Relaxed structures: amorphous Sb25Ge21S38Se16

A learned potential made each cell by melting and quenching, and DFT then relaxed it at 0 K.

A cell of the glass, with its volume free (Ge21S37Sb24Se16), relaxed in r2SCAN+rVV10:
98
Lattice="13.9112 0 0 0 13.9112 0 0 0 13.9112" pbc="T T T"
S 1.763 1.135 0.335
Sb 12.499 10.926 0.318
Ge 5.037 12.47 0.279
S 8.839 4.343 0.435
Ge 12.474 4.465 0.583
Ge 2.133 6.265 0.559
Ge 10.798 6.576 0.668
Sb 2.397 9.998 0.763
S 6.004 10.559 1.061
Sb 13.394 0.538 1.211
Se 8.475 13.633 1.206
S 0.766 4.559 1.425
Sb 9.035 11.047 1.604
S 0.685 11.584 1.616
Se 6.107 6.937 1.739
Se 12.783 7.71 1.941
S 4.713 13.808 2.045
Ge 3.917 6.193 2.337
S 11.268 11.829 2.284
Sb 7.828 5.042 2.573
S 4.141 4.025 2.837
S 9.844 6.424 2.897
Ge 6.787 0.26 3.122
Sb 11.686 3.661 3.089
S 13.333 1.824 3.314
Sb 13.707 5.755 3.523
Se 1.362 8.824 3.981
S 4.31 11.145 4.219
S 7.498 12.107 4.22
Ge 3.305 7.461 4.362
Sb 2.557 3.717 4.685
Sb 10.881 9.078 4.663
Sb 5.419 9.036 4.812
Se 1.029 12.794 4.821
Se 9.182 1.936 4.944
Ge 2.254 10.788 4.984
Sb 10.222 13.227 5.383
S 4.293 2.229 5.644
S 12.48 7.402 5.695
Se 7.273 5.564 5.927
S 11.809 10.93 6.01
Se 3.088 5.873 6.113
S 12.145 4.024 6.172
Sb 6.583 12.946 6.375
Se 8.962 8.827 6.496
Ge 10.615 2.489 6.746
Sb 7.199 3.137 7
Ge 11.446 5.95 7.129
Se 11.818 0.511 7.19
S 1.042 1.824 7.165
Ge 4.584 9.659 7.243
S 2.362 10.351 7.219
Ge 9.015 6.479 7.317
S 8.833 12.846 7.385
Sb 1.136 13.018 7.425
S 3.511 13.3 7.831
Sb 3.493 1.819 7.938
S 6.206 11.017 7.9
Ge 10.527 10.382 8.045
S 9.29 3.388 8.321
Sb 0.559 7.681 8.64
Se 4.603 7.853 8.783
S 5.811 4.126 8.95
Ge 0.365 2.687 9.21
S 6.722 0.655 9.309
Se 12.35 9.025 9.331
Se 2.003 4.395 9.531
S 12.285 3.397 9.611
Sb 12.29 6.076 9.703
Sb 7.862 6.785 9.788
Se 8.627 9.243 10.103
Ge 6.083 2.473 10.394
Se 0.802 0.798 10.577
S 4.033 11.111 10.69
Ge 3.755 8.914 10.752
Sb 11.455 12.272 10.779
S 1.62 8.202 10.917
Sb 8.049 13.062 10.913
S 10.109 0.422 11.126
S 9.513 5.79 11.297
Se 4.259 1.853 11.801
Ge 1.426 4.412 11.845
S 7.644 3.014 11.894
Ge 10.117 8.737 12.128
S 13.482 5.511 12.279
Ge 0.769 2.148 12.549
S 13.176 12.57 12.466
S 4.779 8.102 12.55
Ge 7.598 5.565 12.694
Sb 6.65 9.775 12.69
Sb 2.802 12.041 12.671
S 9.961 11.147 12.788
S 3.245 5.171 12.851
Ge 6.896 13.769 13.263
S 12.522 2.323 13.413
Sb 0.408 8.151 13.513
S 8.281 8.168 13.59
Sb 6.041 2.341 13.691

A cell of the glass, with its volume free (Ge21S39Sb26Se16), relaxed in r2SCAN+rVV10:
102
Lattice="14.2446 0 0 0 14.2446 0 0 0 14.2446" pbc="T T T"
S 8.671 4.132 0.04
Sb 2.163 2.193 0.123
S 10.845 1.416 0.156
S 7.259 7.506 0.212
S 5.751 0.579 0.632
Sb 3.996 6.925 0.758
Sb 11.755 12.358 0.856
Sb 12.383 5.5 1.165
S 0.096 1.905 1.439
Ge 2.056 9.909 1.634
Ge 4.83 13.03 1.613
Sb 10.373 3.412 1.679
Sb 11.282 9.603 1.745
Se 0.035 8.561 1.796
Sb 9.095 12.874 1.826
Sb 6.299 4.862 1.893
S 10.221 6.428 2.061
S 8.735 10.324 2.05
Se 2.643 13.758 2.183
Ge 2.032 5.504 2.3
S 4.083 9.236 2.514
S 3.891 3.941 2.647
Ge 1.767 11.781 3.243
Se 7.421 2.874 3.276
S 6.067 12.336 3.339
Sb 12.395 13.742 3.313
S 6.515 6.543 3.638
S 12.884 6.246 4.303
Se 10.192 12.873 4.32
S 11.377 9.379 4.382
Se 13.928 11.87 4.374
Se 2.317 6.899 4.462
Sb 13.884 8.542 4.453
Sb 5.029 10.371 4.486
Sb 10.555 6.93 4.613
Sb 5.103 1.076 4.808
Sb 3.825 3.648 5.11
S 1.508 0.858 5.176
S 2.902 11.382 5.164
S 10.072 3.865 5.388
Ge 5.96 5.335 5.45
Ge 7.806 3.673 5.528
S 14.127 4.046 6.23
Ge 1.305 5.827 6.362
Ge 7.039 1.583 6.563
S 5.711 7.169 6.717
Sb 3.267 0.023 6.789
Ge 0.71 2.038 6.884
S 6.92 12.647 7.029
Sb 8.958 14.034 7.153
Se 0.248 7.71 7.294
S 12.976 1.139 7.502
S 10.898 6.595 7.537
Se 9.166 9.936 7.694
Sb 10.789 4.156 7.756
S 2.761 5.144 7.93
S 5.216 10.114 7.921
S 2.425 1.926 8.247
S 12.411 11.927 8.339
S 5.709 1.802 8.383
Ge 4.337 6.673 8.42
S 8.501 4.038 8.64
Ge 12.931 6.513 8.881
Sb 7.227 11.122 8.915
Sb 0.505 10.812 8.954
Ge 13.43 13.754 8.974
S 1.286 13.132 9.344
S 12.373 8.72 9.53
Ge 4.257 8.903 9.568
Se 8.941 0.192 9.741
S 5.37 5.127 9.661
Sb 9.976 8.885 9.933
Ge 6.766 1.018 10.172
Se 13.91 3.455 10.252
S 2.782 10.217 10.469
S 1.44 6.927 10.734
Ge 1.894 4.597 10.924
S 12.535 0.097 10.967
Sb 8.999 3.669 11.071
Se 5.211 13.705 11.084
S 5.768 8.504 11.246
S 8.191 6.01 11.525
Ge 5.898 6.262 11.489
Sb 13.583 10.291 11.552
Sb 10.782 11.25 11.571
S 6.899 2.591 11.745
S 1.81 0.943 12.294
Ge 13.378 3.657 12.484
Ge 14.081 14.127 12.574
Se 11.801 5.446 12.79
Sb 0.406 7.805 12.763
Se 4.407 5.219 12.997
Se 8.516 12.881 13.115
S 10.33 9.368 13.239
Se 0.576 11.971 13.223
Ge 6.233 13.343 13.203
Sb 2.882 9.162 13.406
Se 1.172 4.553 13.506
Ge 9.23 6.394 13.782
Ge 12.986 1.631 13.902
Sb 7.927 9.821 13.925
S 5.03 11.635 14.108

A cell of the glass, with its volume free (Ge21S37Sb24Se16), relaxed in r2SCAN+rVV10:
98
Lattice="13.829 0 0 0 13.829 0 0 0 13.829" pbc="T T T"
Sb 8.612 2.004 0.027
S 11.14 12.163 0.03
Sb 8.636 12.835 0.016
Ge 1.97 1.678 0.593
S 5.964 13.826 0.614
Sb 11.16 6.873 0.747
Se 8.826 4.756 0.839
S 2.203 11.123 0.823
Sb 13.362 8.726 0.889
Sb 7.6 10.254 1.01
S 0.011 0.671 1.236
Ge 11.801 10.741 1.681
S 12.675 5.201 1.795
Ge 2.156 4.529 2.031
S 3.206 0.566 2.442
S 4.54 5.066 2.402
Ge 3.355 12.129 2.395
Ge 5.698 1.497 2.488
S 8.338 1.868 2.5
Sb 11.057 3.554 2.598
Sb 4.273 7.515 2.881
Se 5.382 11.118 2.89
Ge 8.769 13.416 2.907
S 1.635 6.649 3.038
Se 9.87 10.39 3.033
Sb 7.548 4.904 3.114
Se 7.083 7.464 3.15
S 13.153 11.706 3.254
Sb 10.032 7.687 3.532
Ge 0.519 9.724 4.086
S 10.75 0.192 4.173
S 2.26 3.385 4.312
S 9.792 5.005 4.304
Sb 6.406 13.43 4.399
S 12.421 7.804 4.522
Ge 4.623 3.926 4.625
Se 2.255 11.754 4.556
Sb 1.269 0.425 4.737
Se 12.829 3.212 4.695
Ge 11.544 11.954 5.077
Sb 1.534 5.551 5.3
S 7.285 1.738 5.783
Se 3.965 5.918 6.045
Sb 11.617 1.564 6.214
Ge 9.076 7.992 6.301
S 0.212 10.077 6.438
S 13.228 13.452 6.379
Ge 12.419 8.594 6.612
Sb 4.327 12.332 6.616
Se 3.025 0.856 6.664
S 5.266 9.265 6.68
S 9.151 12.614 7.146
S 10.53 9.443 7.379
Ge 7.825 0.555 7.491
Se 7.303 5.09 7.527
Sb 9.871 5.59 7.565
Ge 7.24 9.062 7.757
Se 13.079 6.733 7.973
S 13.823 2.629 8.162
Sb 3.328 9.059 8.262
Ge 7.824 11.379 8.516
Se 6.02 13.153 8.614
S 2.98 11.44 8.699
Se 4.813 2.846 9.189
Se 8.71 1.794 9.312
Ge 7.089 3.508 9.283
Sb 13.765 12.663 9.259
Sb 1.585 1.281 9.535
Sb 4.339 5.465 9.559
Se 11.564 0.133 9.822
S 1.931 5.202 9.868
S 9.887 6.463 9.948
Sb 12.192 2.709 10.03
Ge 11.937 7.31 9.981
Sb 6.933 7.775 10.07
S 4.561 8.516 10.345
Se 11.767 9.61 10.458
S 8.681 11.563 10.566
S 1.518 8.784 11.09
S 7.524 4.334 11.318
S 0.275 2.32 11.541
Ge 1.293 6.601 11.483
S 12.926 6.115 11.643
Ge 7.736 9.782 11.613
Se 0.448 11.967 11.917
Ge 5.434 4.948 11.996
Ge 13.483 9.645 12.132
Sb 5.331 1.162 12.352
Ge 2.998 11.708 12.428
S 2.91 0.313 12.455
S 5.991 10.455 12.873
Sb 12.531 0.493 13.003
S 9.177 9.146 13.197
S 11.006 2.488 13.316
S 6.02 6.68 13.297
S 4.713 3.288 13.373
S 2.324 6.089 13.402
Sb 3.959 8.006 13.726

A cell of the glass, with its volume free (Ge21S39Sb26Se16), relaxed in r2SCAN+rVV10:
102
Lattice="14.1333 0 0 0 14.1333 0 0 0 14.1333" pbc="T T T"
Se 1.936 14.088 0.1
Sb 4.626 11.187 0.181
Se 9.95 12.071 0.569
S 1.318 3.394 0.919
S 3.415 8.095 1.13
S 12.007 1.152 1.261
S 4.864 2.392 1.291
Sb 0.813 9.753 1.344
Ge 2.769 1.734 1.44
S 9.221 4.256 1.501
Sb 4.247 5.728 1.517
Sb 10.744 7.864 1.498
Se 13.496 12.047 1.487
S 8.342 0.608 2.088
S 14.018 6.371 2.148
S 6.019 10.468 2.145
Ge 10.452 13.961 2.084
Ge 9.845 10.259 2.418
Sb 11.542 4.267 2.619
S 2.528 11.09 2.621
Ge 1.116 4.648 2.748
Ge 8.683 2.676 2.922
Se 6.23 6.73 2.867
Sb 4.115 9.231 3.22
Ge 12.07 11.112 3.288
S 2.701 1.125 3.596
S 3.075 5.229 3.622
Sb 0.284 0.933 4.028
S 10.535 2.468 4.121
Se 6.622 2.94 4.053
Se 11.113 13.174 4.228
Sb 6.486 12.749 4.274
Se 14.007 3.529 4.476
Ge 6.725 5.245 4.657
S 8.807 5.913 4.838
S 0.606 8.67 4.836
Sb 0.026 11.068 5.048
Sb 12.192 5.924 5.105
S 11.048 8.192 5.095
Sb 8.605 10.891 5.179
Sb 4.362 11.507 5.81
S 7.159 8.99 5.867
Sb 10.03 4.36 6.342
S 7.213 14.118 6.321
S 5.523 5.403 6.499
Sb 4.938 1.219 6.574
S 2.073 6.151 6.943
S 12.554 11.07 6.915
Sb 0.558 0.661 7.003
S 12.399 1.65 6.984
Ge 0.933 8.07 6.968
Ge 11.707 9.016 7.033
Ge 6.911 3.693 7.337
S 1.945 2.655 7.458
Se 3.668 13.324 7.555
Sb 6.04 10.189 7.7
Sb 8.139 12.238 7.768
S 2.04 9.754 7.88
Sb 0.4 4.529 7.951
S 13.144 7.551 8
S 9.926 5.815 8.345
S 5.371 2.489 8.578
Se 9.934 9.342 8.596
Se 9.274 1.428 8.838
Ge 11.639 1.345 9.067
Ge 7.982 5.102 9.139
Sb 3.573 6.136 9.65
Sb 3.109 8.985 9.977
Se 7.267 7.219 10.111
Se 12.059 13.489 10.148
S 12.311 3.198 10.229
S 6.513 14.101 10.285
Se 1.261 5.137 10.366
Se 13.191 10.222 10.448
Ge 11.209 8.93 10.6
Sb 9.012 13.643 10.641
S 0.949 0.87 10.679
S 11.859 6.806 10.829
S 3.417 12.736 11.178
Sb 8.925 3.89 11.426
Sb 0.694 8.584 11.624
Ge 5.601 12.743 11.726
S 3.968 2.306 11.949
Ge 2.689 0.544 12.029
Sb 13.837 2.507 12.039
Ge 6.292 6.476 12.105
S 4.067 6.609 12.136
S 9.685 9.623 12.081
Se 6.2 10.526 12.24
Ge 10.477 5.896 12.358
S 6.852 4.372 12.708
Sb 11.967 0.414 12.905
Sb 9.227 1.382 12.897
Se 1.522 10.572 13.119
Ge 5.76 1.797 13.348
Ge 9.31 7.815 13.427
Ge 12.165 11.698 13.47
S 11.932 4.867 13.715
S 7.077 7.757 13.774
Ge 13.828 6.336 13.868
S 5.791 13.491 13.857
S 12.583 8.393 14.054

A cell of the glass, with its volume free (Ge21S37Sb24Se16), relaxed in r2SCAN+rVV10:
98
Lattice="13.8868 0 0 0 13.8868 0 0 0 13.8868" pbc="T T T"
Sb 10.977 5.928 0.048
Se 12.537 3.83 0.072
S 2.068 5.678 0.34
Se 5.278 12.452 0.653
Sb 12.644 10.28 0.803
S 9.071 2.906 1.219
S 5.263 3.868 1.226
Sb 10.23 8.741 1.291
S 7.672 6.602 1.44
S 11.033 13.526 1.548
Sb 8.736 0.39 1.587
S 3.122 1.321 1.627
Sb 1.303 13.539 1.766
Sb 3.981 8.566 1.896
Sb 8.442 10.904 2.029
Ge 2.729 11.201 2.507
Ge 6.157 5.457 2.554
S 0.405 10.262 2.808
S 0.205 2.912 2.988
Se 0.124 6.488 3.13
Ge 1.595 8.339 3.235
Ge 11.759 1.081 3.258
Ge 9.218 3.507 3.34
Sb 2.031 4.571 3.285
S 10.843 5.057 3.446
Ge 9.151 7.243 3.411
Sb 6.69 8.975 3.461
S 4.479 6.487 3.682
S 6.035 12.809 3.866
Sb 5.853 1.331 4.229
Se 9.554 11.552 4.298
Se 7.27 4.441 4.397
Se 9.538 1.552 4.63
Se 12.711 13.167 4.614
S 3.331 11.086 4.791
Se 11.481 8.469 4.97
Se 3.369 1.06 5.186
Ge 13.648 3.086 5.184
Ge 7.462 11.865 5.319
Ge 2.126 9.287 5.465
S 1.592 4.375 5.778
S 6.565 9.877 5.762
Sb 11.518 4.584 5.892
Sb 13.261 6.903 6.118
Sb 0.157 0.703 6.285
Ge 5.27 6.81 6.362
S 0.32 10.255 6.405
Ge 4.18 12.921 6.737
Sb 7.183 1.437 6.819
S 4.961 4.256 6.864
Se 3.05 7.74 7.037
S 7.791 12.98 7.199
S 8.897 7.076 7.298
Sb 3.157 2.603 7.415
Sb 10.562 8.952 7.365
Sb 11.969 1.465 8.157
S 9.179 3.623 8.311
Ge 0.904 11.26 8.3
S 2.449 12.877 8.344
Se 5.096 1.014 8.423
S 12.931 3.75 8.44
S 12.332 7.619 8.394
S 12.798 12.102 8.895
S 5.73 6.745 9.003
S 7.48 9.799 9.065
Ge 5.785 4.344 9.162
Ge 7.819 7.574 9.206
Sb 10.934 4.924 9.511
Sb 4.018 9.767 9.542
S 9.58 0.028 9.696
S 3.501 4.336 9.878
Sb 13.669 0.203 10.114
Se 1.457 9.853 10.093
Sb 8.469 2.232 10.283
S 4.62 11.807 10.886
S 0.073 5.958 11.127
Sb 7.755 11.213 11.08
Se 9.027 7.086 11.161
S 10.385 3.292 11.454
Sb 3.341 7.752 11.624
Se 10.299 10.923 11.73
Ge 10.329 13.301 11.718
Ge 3.489 3.268 11.839
Se 4.849 1.326 11.982
Sb 12.335 7.606 11.981
S 12.357 0.132 12.208
S 1.377 2.671 12.175
Ge 8.767 4.916 12.55
S 5.29 6.662 12.743
S 6.848 9.645 12.808
Ge 4.956 10.83 12.838
Se 8.402 0.27 12.856
Ge 0.517 4.623 12.86
S 3.101 9.632 13.252
S 1.794 13.021 13.26
Ge 4.102 4.941 13.526
Ge 3.713 0.163 13.706
S 0.025 8.457 13.691

A cell of the glass, with its volume free (Ge21S39Sb26Se16), relaxed in r2SCAN+rVV10:
102
Lattice="14.1727 0 0 0 14.1727 0 0 0 14.1727" pbc="T T T"
Sb 9.762 13.066 0
Se 8.455 2.816 0.171
S 8.441 6.413 0.348
Sb 1.825 8.495 0.622
Sb 13.864 0.534 0.727
Ge 8.111 9.882 0.697
S 11.504 4.65 0.821
S 13.646 7.43 1.051
Se 0.42 10.633 1.251
Sb 9.866 8.025 1.528
Se 4.179 10.619 1.597
Ge 8.138 4.657 1.65
Sb 1.731 12.847 1.768
Se 5.311 1.005 1.865
Se 5.796 4.966 1.981
S 11.813 1.008 2.087
S 1.36 1.864 2.168
Sb 1.81 4.767 2.404
Sb 6.623 11.004 2.764
Se 2.616 7.414 2.992
Se 8.662 0.213 3.079
Ge 5.092 3.019 3.131
Sb 11.205 11.217 3.172
S 6.406 8.686 3.534
S 9.119 4.753 3.644
S 14.087 13.252 3.849
Sb 11.035 13.974 4.111
Ge 0.825 1.187 4.244
S 3.246 3.728 4.165
Sb 13.765 5.23 4.213
Sb 8.77 8.206 4.233
Ge 0.962 9.034 4.306
S 9.083 10.699 4.358
S 2.516 10.818 4.587
Sb 6.865 0.146 4.92
Ge 7.098 5.095 4.852
S 6.31 2.741 5.016
Se 11.885 8.109 5.075
Ge 12.705 10.407 5.282
S 2.618 0.407 5.372
Sb 13.171 2.711 5.405
Sb 0.891 12.05 5.858
Sb 1.798 5.967 6.001
S 5.618 11.602 6.12
Sb 4.952 9.18 6.437
S 1.32 8.276 6.487
Se 8.224 0.049 7.014
S 8.361 5.088 6.958
Ge 10.171 3.478 7.055
S 11.449 11.18 7.092
S 11.755 5.211 7.287
Sb 10.796 7.457 7.379
Sb 7.715 11.516 7.441
Sb 2.868 1.76 7.459
S 4.853 5.642 7.61
Ge 0.393 2.965 7.658
S 7.045 8.79 7.696
S 0.851 5.117 8.131
Se 12.871 14.119 8.364
Ge 6.748 5.008 8.533
Se 3.683 9.451 8.722
S 12.719 8.143 8.761
Ge 12.564 10.359 8.837
S 0.569 10.856 8.864
Se 2.74 13.816 8.984
S 6.637 2.883 9.208
Ge 0.54 13.046 9.38
Ge 10.617 2.878 9.541
Sb 3.458 6.007 9.741
S 6.702 11.887 9.671
Sb 13.262 2.105 9.82
Sb 5.928 9.558 9.998
S 9.339 1.078 10.196
S 3.261 3.43 10.214
S 7.463 6.306 10.187
S 11.398 10.876 10.681
Ge 5.427 3.329 11.045
Se 10.366 4.643 11.205
Sb 13.289 6.527 11.451
Ge 12.226 12.751 11.641
S 0.252 13.101 11.589
Ge 4.592 13 11.67
Sb 5.643 5.898 11.768
Ge 10.446 0.262 11.901
Se 3.705 10.485 11.878
S 0.099 8.747 12.086
S 5.837 1.45 12.217
Ge 1.83 3.598 12.285
S 11.114 7.459 12.336
Se 2.04 6.056 12.36
S 11.772 1.809 12.866
S 9.194 10.922 13.165
Ge 10.485 3.579 13.338
S 6.197 12.605 13.381
Se 2.747 14.03 13.371
S 6.54 8.835 13.633
Sb 12.329 9.129 13.551
Ge 5.215 10.633 13.659
Ge 4.31 1.533 13.917
S 3.566 3.599 13.862
S 12.165 12.491 13.923
Sb 13.74 5.23 14.033
